Relaxed crystal structures

GdRuO4 (P-1), relaxed in r2SCAN:
{"group": "P-1", "cell": {"a": 5.374, "b": 7.442, "c": 7.483, "alpha": 79.84, "beta": 87.45, "gamma": 89.53}, "sites": [["Gd", "2i", 0.2023, 0.4014, 0.3244], ["Gd", "2i", 0.2665, 0.8954, 0.3617], ["Ru", "2i", 0.2398, 0.2979, 0.834], ["Ru", "2i", 0.2814, 0.8019, 0.836], ["O", "2i", 0.0233, 0.8759, 0.67], ["O", "2i", 0.0425, 0.3269, 0.6136], ["O", "2i", 0.0871, 0.799, 0.0557], ["O", "2i", 0.1577, 0.5535, 0.8343], ["O", "2i", 0.3694, 0.0532, 0.8273], ["O", "2i", 0.3998, 0.2929, 0.0608], ["O", "2i", 0.4733, 0.629, 0.3095], ["O", "2i", 0.4988, 0.1771, 0.3889]]}

GdRuO4 (Pca21), relaxed in r2SCAN:
{"group": "Pca2_1", "cell": {"a": 5.391, "b": 5.69, "c": 10.254}, "sites": [["Gd", "4a", 0.8384, 0.2965, 0.375], ["Ru", "4a", 0.9041, 0.8467, 0.1492], ["O", "4a", 0.2284, 0.8854, 0.0634], ["O", "4a", 0.6148, 0.9304, 0.2653], ["O", "4a", 0.8115, 0.646, 0.0144], ["O", "4a", -0.0026, 0.6057, 0.2649]]}

GdRuO4 (Pca21), relaxed in HSE06:
{"group": "Pca2_1", "cell": {"a": 5.39, "b": 5.721, "c": 10.234}, "sites": [["Gd", "4a", 0.8427, 0.2957, 0.375], ["Ru", "4a", 0.9057, 0.8487, 0.1507], ["O", "4a", 0.2263, 0.8854, 0.0637], ["O", "4a", 0.6143, 0.9288, 0.2649], ["O", "4a", 0.8122, 0.6502, 0.0193], ["O", "4a", 0.997, 0.6129, 0.2681]]}

GdRuO4 (Pc), relaxed in r2SCAN:
{"group": "Pc", "cell": {"a": 5.558, "b": 4.963, "c": 5.496, "beta": 104}, "sites": [["Gd", "2a", 0, 0.2162, 0], ["Ru", "2a", 0.4434, 0.2571, 0.5425], ["O", "2a", 0.1023, 0.3713, 0.4136], ["O", "2a", 0.3014, 0.0386, 0.7843], ["O", "2a", 0.5513, 0.4773, 0.2967], ["O", "2a", 0.7445, 0.0729, 0.6377]]}

GdRuO4 (Pca21), relaxed in r2SCAN:
{"group": "Pca2_1", "cell": {"a": 5.506, "b": 4.961, "c": 10.722}, "sites": [["Gd", "4a", 0.1858, 0.2164, 0], ["Ru", "4a", 0.6142, 0.2574, 0.2214], ["O", "4a", 0.5697, 0.3706, 0.05], ["O", "4a", 0.8989, 0.049, 0.1526], ["O", "4a", 0.3249, 0.4485, 0.2754], ["O", "4a", 0.6238, 0.0844, 0.3748]]}
